Relaxed structures: Sc6O

Biaxial strain was applied to Sc6O in the (0001) plane. Positive strain is tensile. The atoms and the rest of the lattice relaxed, so that the only stress is the imposed one.

Sc6O (P-31m), relaxed in PBEsol (VASP):
{"group": "P-31m", "cell": {"a": 5.635, "c": 5.134}, "sites": [["O", "1a", 0, 0, 0], ["Sc", "6k", 0, 0.3236, 0.2463]]}

Sc6O (P-31m), relaxed in MS1 (VASP):
{"group": "P-31m", "cell": {"a": 5.742, "c": 5.257}, "sites": [["O", "1a", 0, 0, 0], ["Sc", "6k", 0, 0.3223, 0.2471]]}

Sc6O (P-31m), -1.2% biaxial strain in the (0001) plane, relaxed in r2SCAN (VASP):
{"group": "P-31m", "cell": {"a": 5.643, "c": 5.261}, "sites": [["O", "1a", 0, 0, 0], ["Sc", "6k", 0, 0.3234, 0.2468]]}

Sc6O (P-31m), -1.2% biaxial strain in the (0001) plane, relaxed in PBEsol (VASP):
{"group": "P-31m", "cell": {"a": 5.568, "c": 5.169}, "sites": [["O", "1a", 0, 0, 0], ["Sc", "6k", 0, 0.3244, 0.2465]]}

Sc6O (P-31m), -1.2% biaxial strain in the (0001) plane, relaxed in MS1 (VASP):
{"group": "P-31m", "cell": {"a": 5.673, "c": 5.285}, "sites": [["O", "1a", 0, 0, 0], ["Sc", "6k", 0, 0.3239, 0.2476]]}

Sc6O (P-31m), -2.4% biaxial strain in the (0001) plane, relaxed in r2SCAN (VASP):
{"group": "P-31m", "cell": {"a": 5.575, "c": 5.295}, "sites": [["O", "1a", 0, 0, 0], ["Sc", "6k", 0, 0.324, 0.2471]]}

Sc6O (P-31m), -2.4% biaxial strain in the (0001) plane, relaxed in PBEsol (VASP):
{"group": "P-31m", "cell": {"a": 5.5, "c": 5.207}, "sites": [["O", "1a", 0, 0, 0], ["Sc", "6k", 0, 0.3251, 0.2468]]}

Sc6O (P-31m), -2.4% biaxial strain in the (0001) plane, relaxed in MS1 (VASP):
{"group": "P-31m", "cell": {"a": 5.604, "c": 5.314}, "sites": [["O", "1a", 0, 0, 0], ["Sc", "6k", 0, 0.3252, 0.2483]]}

Sc6O (P-31m), -3.6% biaxial strain in the (0001) plane, relaxed in r2SCAN (VASP):
{"group": "P-31m", "cell": {"a": 5.506, "c": 5.328}, "sites": [["O", "1a", 0, 0, 0], ["Sc", "6k", 0, 0.3246, 0.2474]]}

Sc6O (P-31m), -3.6% biaxial strain in the (0001) plane, relaxed in PBEsol (VASP):
{"group": "P-31m", "cell": {"a": 5.432, "c": 5.246}, "sites": [["O", "1a", 0, 0, 0], ["Sc", "6k", 0, 0.3257, 0.2471]]}

Sc6O (P-31m), -3.6% biaxial strain in the (0001) plane, relaxed in MS1 (VASP):
{"group": "P-31m", "cell": {"a": 5.536, "c": 5.345}, "sites": [["O", "1a", 0, 0, 0], ["Sc", "6k", 0, 0.3259, 0.2488]]}

Sc6O (P-31m), -3.6% biaxial strain in the (0001) plane, other dimensions held, relaxed in r2SCAN (VASP):
{"group": "P-31m", "cell": {"a": 5.506, "c": 5.227}, "sites": [["O", "1a", 0, 0, 0], ["Sc", "6k", 0, 0.3252, 0.248]]}

Sc6O (P-31m), -3.6% biaxial strain in the (0001) plane, other dimensions held, relaxed in PBEsol (VASP):
{"group": "P-31m", "cell": {"a": 5.432, "c": 5.133}, "sites": [["O", "1a", 0, 0, 0], ["Sc", "6k", 0, 0.3264, 0.2478]]}

Sc6O (P-31m), -3.6% biaxial strain in the (0001) plane, other dimensions held, relaxed in MS1 (VASP):
{"group": "P-31m", "cell": {"a": 5.536, "c": 5.255}, "sites": [["O", "1a", 0, 0, 0], ["Sc", "6k", 0, 0.3263, 0.2486]]}
